Relaxed structures from a DFT study of C at the coincidence interface of Rh(111) with bcc Ta(110)

They can include metastable forms and reference structures, such as a clean host or a free molecule. Learned potentials proposed many of the starting structures, and made any amorphous part.

A periodic cell (CRh83Ta40), relaxed in r2SCAN with the first 22 atoms held:
124
Lattice="-4.0309 6.9817 0 -6.7181 -6.9817 0 -1.6862 0.5122 24.852" pbc="T T T"
Ta -6.962 -2.056 20.617
Ta -7.423 0.761 20.642
Ta -2.049 0.761 20.642
Ta -5.618 4.926 20.617
Ta -9.33 -3.496 20.652
Ta -9.821 -0.754 20.651
Ta -4.446 -0.754 20.651
Ta -10.343 2.073 20.652
Ta -4.969 2.073 20.652
Ta -7.986 3.486 20.652
Rh -5.959 -2.443 22.842
Rh -4.616 4.539 22.842
Rh -7.479 -4.71 22.873
Rh -8.701 -2.368 22.888
Rh -7.414 -0.171 22.936
Rh -8.74 2.199 22.877
Rh -3.366 2.199 22.877
Rh -6.136 2.272 22.873
Rh -7.358 4.614 22.888
Rh -6.07 6.811 22.936
Rh -10.134 -0.016 22.974
Rh -4.759 -0.016 22.974
Rh -7.049 -6.043 0.3
Rh -8.365 -3.715 0.297
Rh -5.688 -3.689 0.268
Rh -9.728 -1.387 0.302
Rh -7.073 -1.354 0.318
Rh -4.354 -1.387 0.301
Rh -1.695 -1.354 0.317
Rh -5.708 0.936 0.298
Rh -8.407 0.984 0.323
Rh -3.033 0.985 0.322
Rh -7.021 3.267 0.3
Rh -4.345 3.292 0.273
Rh -7.026 -4.47 2.478
Rh -8.38 -2.147 2.493
Rh -5.692 -2.145 2.489
Rh -3.002 -2.147 2.493
Rh -9.728 0.181 2.496
Rh -7.041 0.186 2.497
Rh -4.353 0.182 2.494
Rh -1.666 0.186 2.498
Rh -8.374 2.522 2.489
Rh -5.687 2.512 2.486
Rh -3.001 2.521 2.489
Rh -4.352 4.835 2.491
Rh -5.675 -5.24 4.679
Rh -7.029 -2.917 4.677
Rh -4.343 -2.918 4.685
Rh -8.369 -0.594 4.689
Rh -5.684 -0.592 4.688
Rh -2.992 -0.592 4.687
Rh -7.021 1.742 4.686
Rh -4.332 1.741 4.675
Rh -1.644 1.743 4.675
Rh -5.685 4.066 4.702
Rh -2.995 4.067 4.685
Rh -4.335 6.391 4.692
Rh -6.994 -6 6.865
Rh -8.371 -3.686 6.882
Rh -5.674 -3.683 6.871
Rh -9.703 -1.364 6.901
Rh -7.02 -1.378 6.889
Rh -4.33 -1.355 6.885
Rh -8.355 0.959 6.874
Rh -5.66 0.971 6.859
Rh -2.972 0.968 6.862
Rh -7.04 3.305 6.883
Rh -4.331 3.292 6.873
Rh -5.674 5.615 6.887
Rh -7.017 -4.414 9.037
Rh -6.96 0.172 8.994
Rh -1.574 0.211 8.974
Rh -5.716 2.559 9.044
Rh -5.653 -2.142 9.094
Rh -3.006 -2.096 9.129
Rh -9.689 0.199 9.125
Rh -4.29 0.219 9.072
Rh -8.376 2.492 9.073
Rh -3.009 2.511 9.068
Rh -4.357 4.819 9.067
Rh -8.395 -2.156 9.157
Rh -8.12 -0.513 11.237
Rh -6.989 1.605 11.222
Rh -2.513 -0.12 11.317
Rh -4.499 1.749 11.26
Rh -5.738 4.122 11.324
Rh -6.544 -5.415 11.409
Rh -6.867 -2.747 11.395
Rh -10.55 -1.091 11.413
Rh -5.04 -0.847 11.404
Rh -4.318 -3.316 11.456
Rh -9.279 -3.579 11.551
C -1.726 1.502 12.05
Ta -8.952 1.369 13.406
Ta -3.108 -1.488 13.462
Ta -8.508 -1.443 13.536
Ta -11.452 -0.039 13.541
Ta -6.096 0.002 13.485
Ta -6.543 2.766 13.533
Ta -4.153 4.104 13.524
Ta -5.495 -2.791 13.64
Ta -3.519 1.33 13.552
Ta -7.818 -4.173 13.677
Ta -6.358 -4.915 15.929
Ta -9.365 -3.502 15.941
Ta -6.953 -2.099 15.935
Ta -9.913 -0.719 15.917
Ta -4.531 -0.708 15.894
Ta -7.497 0.699 15.885
Ta -2.096 0.676 15.933
Ta -5.051 2.07 15.906
Ta -8.007 3.488 15.93
Ta -5.605 4.86 15.89
Ta -7.839 -4.199 18.289
Ta -5.449 -2.79 18.265
Ta -8.406 -1.399 18.272
Ta -3.027 -1.395 18.268
Ta -11.342 -0.007 18.283
Ta -5.975 -0.004 18.27
Ta -8.921 1.4 18.275
Ta -3.556 1.395 18.275
Ta -6.497 2.786 18.262
Ta -4.112 4.184 18.261

A periodic cell (Rh84Ta40), relaxed in r2SCAN with the first 22 atoms held:
124
Lattice="-4.0309 6.9817 0 -6.7181 -6.9817 0 -1.6862 0.5122 24.852" pbc="T T T"
Ta -6.962 -2.056 20.617
Ta -7.423 0.761 20.642
Ta -2.049 0.761 20.642
Ta -5.618 4.926 20.617
Ta -9.33 -3.496 20.652
Ta -9.821 -0.754 20.651
Ta -4.446 -0.754 20.651
Ta -10.343 2.073 20.652
Ta -4.969 2.073 20.652
Ta -7.986 3.486 20.652
Rh -5.959 -2.443 22.842
Rh -4.616 4.539 22.842
Rh -7.479 -4.71 22.873
Rh -8.701 -2.368 22.888
Rh -7.414 -0.171 22.936
Rh -8.74 2.199 22.877
Rh -3.366 2.199 22.877
Rh -6.136 2.272 22.873
Rh -7.358 4.614 22.888
Rh -6.07 6.811 22.936
Rh -10.134 -0.016 22.974
Rh -4.759 -0.016 22.974
Rh -7.065 -6.047 0.294
Rh -8.378 -3.719 0.295
Rh -5.702 -3.693 0.269
Rh -9.741 -1.39 0.298
Rh -7.085 -1.358 0.312
Rh -4.367 -1.389 0.298
Rh -1.711 -1.358 0.312
Rh -5.721 0.934 0.294
Rh -8.423 0.983 0.315
Rh -3.048 0.983 0.315
Rh -7.035 3.263 0.295
Rh -4.359 3.288 0.269
Rh -7.053 -4.475 2.479
Rh -8.404 -2.152 2.485
Rh -3.03 -2.152 2.485
Rh -5.719 -2.149 2.484
Rh -9.752 0.177 2.484
Rh -7.066 0.183 2.485
Rh -4.378 0.177 2.484
Rh -1.692 0.183 2.485
Rh -8.401 2.517 2.482
Rh -5.71 2.506 2.479
Rh -3.027 2.517 2.482
Rh -4.375 4.832 2.484
Rh -5.716 -5.248 4.67
Rh -7.061 -2.925 4.676
Rh -4.373 -2.925 4.678
Rh -8.403 -0.596 4.674
Rh -5.716 -0.596 4.674
Rh -3.028 -0.596 4.674
Rh -7.058 1.733 4.672
Rh -4.372 1.733 4.67
Rh -1.684 1.733 4.672
Rh -5.717 4.056 4.676
Rh -3.029 4.057 4.678
Rh -4.373 6.386 4.674
Rh -7.059 -6.021 6.862
Rh -8.41 -3.698 6.869
Rh -5.718 -3.708 6.866
Rh -9.742 -1.369 6.864
Rh -7.053 -1.375 6.863
Rh -4.367 -1.369 6.864
Rh -8.401 0.958 6.863
Rh -5.715 0.96 6.862
Rh -3.026 0.958 6.863
Rh -7.066 3.284 6.869
Rh -4.374 3.274 6.866
Rh -5.709 5.607 6.863
Rh -5.697 -2.174 9.034
Rh -9.753 0.199 9.049
Rh -7.035 0.167 9.035
Rh -4.379 0.199 9.049
Rh -1.661 0.167 9.035
Rh -4.353 4.808 9.034
Rh -7.085 -4.454 9.053
Rh -8.398 -2.126 9.054
Rh -3.023 -2.126 9.054
Rh -8.417 2.502 9.079
Rh -5.741 2.528 9.053
Rh -3.043 2.502 9.079
Rh -5.675 -0.66 11.224
Rh -4.332 6.322 11.224
Rh -9.671 -2.95 11.327
Rh -7.065 -2.877 11.327
Rh -4.296 -2.95 11.328
Rh -8.394 -0.511 11.261
Rh -3.02 -0.511 11.261
Rh -7.106 1.688 11.312
Rh -1.732 1.688 11.312
Rh -5.721 4.105 11.326
Rh -9.848 1.763 11.359
Rh -4.474 1.764 11.359
Ta -7.814 -4.166 13.547
Ta -11.352 0.074 13.549
Ta -5.978 0.074 13.549
Ta -6.47 2.816 13.547
Ta -5.457 -2.752 13.55
Ta -8.373 -1.442 13.557
Ta -2.999 -1.442 13.557
Ta -8.839 1.376 13.583
Ta -3.464 1.377 13.583
Ta -4.113 4.23 13.55
Ta -6.337 -4.878 15.941
Ta -9.324 -3.475 15.92
Ta -6.898 -2.091 15.921
Ta -9.854 -0.686 15.914
Ta -4.479 -0.686 15.914
Ta -7.419 0.709 15.929
Ta -2.044 0.709 15.929
Ta -4.994 2.104 15.941
Ta -7.98 3.507 15.921
Ta -5.555 4.891 15.921
Ta -7.819 -4.187 18.28
Ta -5.431 -2.784 18.259
Ta -8.381 -1.388 18.271
Ta -3.006 -1.388 18.27
Ta -11.319 0.006 18.285
Ta -5.945 0.006 18.286
Ta -8.901 1.411 18.279
Ta -3.527 1.411 18.279
Ta -6.475 2.795 18.28
Ta -4.088 4.198 18.258

A slab (CRh84Ta40), relaxed in r2SCAN with the first 22 atoms held:
125
Lattice="-4.0309 6.9817 0 -6.7181 -6.9817 0 0 0 35.43" pbc="T T F"
Ta -6.312 -4.909 13.519
Ta -3.955 -3.496 13.519
Ta -6.962 -2.056 13.484
Ta -9.821 -0.754 13.518
Ta -4.446 -0.754 13.518
Ta -7.423 0.761 13.509
Ta -2.049 0.761 13.509
Ta -4.969 2.073 13.519
Ta -2.612 3.486 13.519
Ta -5.618 4.926 13.484
Rh -4.709 -4.783 15.744
Rh -7.479 -4.71 15.74
Rh -5.959 -2.443 15.709
Rh -3.366 2.199 15.744
Rh -6.136 2.272 15.74
Rh -4.616 4.539 15.709
Rh -8.701 -2.368 15.755
Rh -3.327 -2.368 15.755
Rh -7.414 -0.171 15.803
Rh -2.039 -0.171 15.803
Rh -10.134 -0.016 15.841
Rh -4.759 -0.016 15.841
C -3.94 -3.49 6.17
Ta -5.776 -2.643 6.432
Ta -0.581 0 6.424
Ta -6.136 2.644 6.434
Ta -7.922 -4.242 6.486
Ta -3.032 -1.522 6.503
Ta -8.443 -1.344 6.462
Ta -5.955 0.001 6.473
Ta -3.468 1.344 6.465
Ta -8.879 1.523 6.505
Ta -3.988 4.242 6.484
Ta -3.941 -3.491 8.687
Ta -6.38 -4.856 8.78
Ta -9.867 -0.664 8.771
Ta -4.486 -0.72 8.784
Ta -7.422 0.722 8.787
Ta -2.04 0.665 8.774
Ta -2.597 3.491 8.823
Ta -5.531 4.856 8.778
Ta -6.969 -2.055 8.854
Ta -4.941 2.054 8.855
Ta -7.815 -4.188 11.149
Ta -5.422 -2.791 11.126
Ta -8.391 -1.382 11.146
Ta -3.009 -1.415 11.12
Ta -8.905 1.422 11.126
Ta -6.487 2.791 11.137
Ta -4.093 4.189 11.137
Ta -5.949 -0.002 11.162
Ta -0.574 -0.001 11.155
Ta -3.522 1.39 11.152
Rh -6.077 -5.488 18.036
Rh -7.387 -3.18 17.991
Rh -4.69 -3.207 18.016
Rh -6.054 -0.875 18.019
Rh -8.771 -0.846 18.034
Rh -3.396 -0.846 18.034
Rh -7.408 1.448 18.016
Rh -2.033 1.448 18.016
Rh -4.734 1.494 18.037
Rh -6.044 3.802 17.99
Rh -3.346 3.775 18.016
Rh -4.71 6.106 18.02
Rh -6.053 -3.954 20.204
Rh -7.404 -1.637 20.207
Rh -4.715 -1.638 20.207
Rh -2.029 -1.637 20.207
Rh -8.75 0.695 20.208
Rh -6.062 0.691 20.208
Rh -3.375 0.695 20.208
Rh -0.688 0.692 20.208
Rh -7.395 3.022 20.203
Rh -4.71 3.028 20.204
Rh -2.02 3.021 20.203
Rh -3.372 5.344 20.207
Rh -7.399 -4.735 22.394
Rh -4.71 -4.736 22.398
Rh -8.743 -2.411 22.401
Rh -6.056 -2.411 22.397
Rh -3.369 -2.411 22.4
Rh -10.086 -0.082 22.398
Rh -7.399 -0.082 22.398
Rh -4.712 -0.082 22.398
Rh -2.025 -0.082 22.398
Rh -6.056 2.247 22.394
Rh -3.366 2.245 22.398
Rh -4.712 4.571 22.397
Rh -6.055 -5.511 24.603
Rh -7.399 -3.184 24.604
Rh -4.712 -3.183 24.605
Rh -8.743 -0.857 24.604
Rh -6.056 -0.856 24.605
Rh -3.368 -0.857 24.604
Rh -7.4 1.47 24.603
Rh -4.712 1.47 24.603
Rh -2.025 1.47 24.603
Rh -6.056 3.797 24.604
Rh -3.368 3.798 24.605
Rh -4.713 6.125 24.605
Rh -6.057 -3.961 26.782
Rh -7.401 -1.634 26.783
Rh -4.714 -1.633 26.782
Rh -2.027 -1.634 26.783
Rh -8.745 0.693 26.783
Rh -6.058 0.694 26.782
Rh -3.37 0.693 26.783
Rh -0.683 0.694 26.782
Rh -7.402 3.021 26.783
Rh -4.714 3.021 26.782
Rh -2.027 3.021 26.783
Rh -3.371 5.348 26.782
Rh -7.398 -4.734 28.934
Rh -4.711 -4.734 28.935
Rh -8.741 -2.406 28.935
Rh -6.054 -2.406 28.934
Rh -3.367 -2.407 28.935
Rh -10.085 -0.079 28.935
Rh -7.398 -0.079 28.935
Rh -4.71 -0.079 28.935
Rh -2.023 -0.079 28.935
Rh -6.054 2.248 28.934
Rh -3.367 2.248 28.935
Rh -4.71 4.575 28.934

A slab (CRh84Ta40), relaxed in r2SCAN with the first 22 atoms held:
125
Lattice="-4.0309 6.9817 0 -6.7181 -6.9817 0 0 0 35.43" pbc="T T F"
Ta -6.312 -4.909 13.519
Ta -3.955 -3.496 13.519
Ta -6.962 -2.056 13.484
Ta -9.821 -0.754 13.518
Ta -4.446 -0.754 13.518
Ta -7.423 0.761 13.509
Ta -2.049 0.761 13.509
Ta -4.969 2.073 13.519
Ta -2.612 3.486 13.519
Ta -5.618 4.926 13.484
Rh -4.709 -4.783 15.744
Rh -7.479 -4.71 15.74
Rh -5.959 -2.443 15.709
Rh -3.366 2.199 15.744
Rh -6.136 2.272 15.74
Rh -4.616 4.539 15.709
Rh -8.701 -2.368 15.755
Rh -3.327 -2.368 15.755
Rh -7.414 -0.171 15.803
Rh -2.039 -0.171 15.803
Rh -10.134 -0.016 15.841
Rh -4.759 -0.016 15.841
Ta -7.837 -4.188 6.5
Ta -5.415 -2.789 6.498
Ta -8.371 -1.394 6.501
Ta -2.997 -1.394 6.502
Ta -5.955 0.002 6.5
Ta -0.58 0.002 6.5
Ta -8.912 1.397 6.505
Ta -3.537 1.397 6.505
Ta -6.493 2.794 6.5
Ta -4.071 4.192 6.498
Ta -6.356 -4.885 8.79
Ta -3.94 -3.489 8.78
Ta -6.897 -2.094 8.787
Ta -9.852 -0.696 8.788
Ta -4.478 -0.696 8.788
Ta -7.429 0.7 8.79
Ta -2.054 0.7 8.79
Ta -5.012 2.097 8.79
Ta -2.596 3.492 8.78
Ta -5.554 4.887 8.787
Ta -7.821 -4.193 11.138
Ta -5.43 -2.787 11.127
Ta -8.379 -1.393 11.138
Ta -3.005 -1.392 11.138
Ta -8.908 1.402 11.144
Ta -3.534 1.403 11.144
Ta -6.478 2.789 11.138
Ta -4.086 4.195 11.127
Ta -5.948 -0.001 11.155
Ta -0.574 -0.001 11.155
Rh -6.079 -5.488 18.036
Rh -7.39 -3.181 17.991
Rh -4.692 -3.206 18.015
Rh -6.056 -0.876 18.019
Rh -8.772 -0.846 18.033
Rh -3.399 -0.845 18.033
Rh -7.409 1.448 18.017
Rh -2.035 1.447 18.015
Rh -4.735 1.493 18.036
Rh -6.045 3.802 17.992
Rh -3.348 3.775 18.016
Rh -4.711 6.106 18.02
Rh -6.057 -3.956 20.204
Rh -7.407 -1.638 20.207
Rh -4.718 -1.64 20.207
Rh -2.031 -1.639 20.207
Rh -8.753 0.694 20.208
Rh -6.065 0.69 20.206
Rh -3.378 0.693 20.206
Rh -0.691 0.689 20.212
Rh -7.399 3.02 20.203
Rh -4.714 3.029 20.206
Rh -2.023 3.021 20.206
Rh -3.376 5.342 20.207
Rh -7.403 -4.736 22.394
Rh -4.714 -4.737 22.399
Rh -8.745 -2.412 22.404
Rh -6.06 -2.412 22.398
Rh -3.377 -2.413 22.401
Rh -10.088 -0.08 22.399
Rh -7.401 -0.083 22.397
Rh -4.718 -0.083 22.396
Rh -2.032 -0.083 22.396
Rh -6.061 2.243 22.393
Rh -3.372 2.241 22.396
Rh -4.717 4.569 22.403
Rh -6.06 -5.518 24.603
Rh -7.407 -3.183 24.604
Rh -4.713 -3.182 24.604
Rh -8.75 -0.86 24.592
Rh -6.061 -0.857 24.607
Rh -3.368 -0.853 24.598
Rh -7.404 1.465 24.604
Rh -4.717 1.468 24.605
Rh -2.031 1.468 24.603
Rh -6.057 3.795 24.598
Rh -3.378 3.796 24.601
Rh -4.72 6.119 24.603
Rh -6.06 -3.961 26.764
Rh -7.404 -1.642 26.789
Rh -4.72 -1.641 26.785
Rh -2.034 -1.636 26.777
Rh -8.754 0.697 26.789
Rh -6.068 0.689 26.788
Rh -3.374 0.693 26.781
Rh -0.682 0.702 26.785
Rh -7.417 3.02 26.784
Rh -4.722 3.014 26.778
Rh -2.022 3.021 26.782
Rh -3.374 5.346 26.775
Rh -8.792 -2.391 28.926
Rh -3.326 -2.384 28.925
Rh -10.098 -0.132 28.926
Rh -4.703 -0.067 28.945
Rh -2.037 -0.091 28.942
Rh -6.044 2.249 28.943
Rh -3.386 2.248 28.94
Rh -4.721 4.565 28.931
Rh -7.476 -4.776 29.009
Rh -4.649 -4.77 29.01
Rh -6.055 -2.331 29.009
Rh -7.41 -0.086 28.956
C -6.064 -3.959 29.947

A slab (Rh84Ta40), relaxed in r2SCAN with the first 22 atoms held:
124
Lattice="-4.0309 6.9817 0 -6.7181 -6.9817 0 0 0 35.43" pbc="T T F"
Ta -6.312 -4.909 13.519
Ta -3.955 -3.496 13.519
Ta -6.962 -2.056 13.484
Ta -9.821 -0.754 13.518
Ta -4.446 -0.754 13.518
Ta -7.423 0.761 13.509
Ta -2.049 0.761 13.509
Ta -4.969 2.073 13.519
Ta -2.612 3.486 13.519
Ta -5.618 4.926 13.484
Rh -4.709 -4.783 15.744
Rh -7.479 -4.71 15.74
Rh -5.959 -2.443 15.709
Rh -3.366 2.199 15.744
Rh -6.136 2.272 15.74
Rh -4.616 4.539 15.709
Rh -8.701 -2.368 15.755
Rh -3.327 -2.368 15.755
Rh -7.414 -0.171 15.803
Rh -2.039 -0.171 15.803
Rh -10.134 -0.016 15.841
Rh -4.759 -0.016 15.841
Ta -7.836 -4.188 6.5
Ta -5.414 -2.789 6.498
Ta -8.371 -1.394 6.502
Ta -2.997 -1.395 6.502
Ta -5.955 0.002 6.5
Ta -0.58 0.002 6.5
Ta -8.911 1.397 6.505
Ta -3.537 1.397 6.505
Ta -6.493 2.794 6.5
Ta -4.071 4.192 6.498
Ta -6.356 -4.885 8.79
Ta -3.94 -3.489 8.78
Ta -6.897 -2.094 8.787
Ta -9.852 -0.696 8.788
Ta -4.477 -0.695 8.788
Ta -7.429 0.7 8.79
Ta -2.054 0.7 8.79
Ta -5.012 2.097 8.79
Ta -2.597 3.492 8.78
Ta -5.553 4.888 8.787
Ta -7.821 -4.193 11.138
Ta -5.429 -2.787 11.127
Ta -8.379 -1.393 11.138
Ta -3.005 -1.393 11.138
Ta -8.908 1.403 11.144
Ta -3.534 1.403 11.144
Ta -6.478 2.789 11.138
Ta -4.086 4.195 11.127
Ta -5.948 -0.001 11.155
Ta -0.574 -0.001 11.155
Rh -6.074 -5.482 18.035
Rh -7.384 -3.174 17.99
Rh -4.686 -3.2 18.015
Rh -6.05 -0.869 18.02
Rh -8.767 -0.839 18.034
Rh -3.393 -0.839 18.034
Rh -7.404 1.454 18.016
Rh -4.73 1.5 18.035
Rh -2.03 1.454 18.016
Rh -6.04 3.808 17.99
Rh -3.343 3.782 18.015
Rh -4.707 6.113 18.02
Rh -6.048 -3.944 20.203
Rh -7.398 -1.627 20.206
Rh -4.71 -1.628 20.207
Rh -2.023 -1.627 20.207
Rh -8.744 0.705 20.208
Rh -6.057 0.701 20.208
Rh -3.369 0.705 20.208
Rh -0.682 0.701 20.208
Rh -7.389 3.032 20.202
Rh -4.704 3.038 20.203
Rh -2.014 3.032 20.202
Rh -3.366 5.354 20.207
Rh -7.392 -4.722 22.393
Rh -4.703 -4.724 22.397
Rh -8.736 -2.398 22.4
Rh -6.048 -2.398 22.397
Rh -3.361 -2.398 22.4
Rh -10.079 -0.069 22.397
Rh -7.392 -0.07 22.397
Rh -4.705 -0.069 22.397
Rh -2.017 -0.07 22.397
Rh -6.048 2.26 22.393
Rh -3.359 2.258 22.397
Rh -4.705 4.584 22.397
Rh -6.047 -5.496 24.602
Rh -7.39 -3.169 24.604
Rh -4.703 -3.168 24.604
Rh -8.734 -0.842 24.603
Rh -6.047 -0.841 24.604
Rh -3.36 -0.842 24.603
Rh -7.391 1.485 24.602
Rh -4.703 1.486 24.602
Rh -2.016 1.485 24.602
Rh -6.047 3.812 24.604
Rh -3.36 3.813 24.604
Rh -4.704 6.141 24.604
Rh -6.048 -3.944 26.781
Rh -7.392 -1.617 26.782
Rh -4.705 -1.617 26.782
Rh -2.017 -1.617 26.782
Rh -8.735 0.71 26.782
Rh -6.048 0.711 26.781
Rh -3.36 0.71 26.782
Rh -0.673 0.711 26.781
Rh -7.392 3.038 26.783
Rh -4.704 3.037 26.781
Rh -2.018 3.038 26.783
Rh -3.361 5.365 26.782
Rh -7.388 -4.716 28.934
Rh -4.7 -4.716 28.935
Rh -8.731 -2.389 28.934
Rh -6.044 -2.388 28.934
Rh -3.356 -2.389 28.934
Rh -10.074 -0.061 28.934
Rh -7.388 -0.061 28.934
Rh -4.7 -0.061 28.934
Rh -2.013 -0.062 28.934
Rh -6.044 2.265 28.934
Rh -3.357 2.266 28.935
Rh -4.7 4.593 28.934
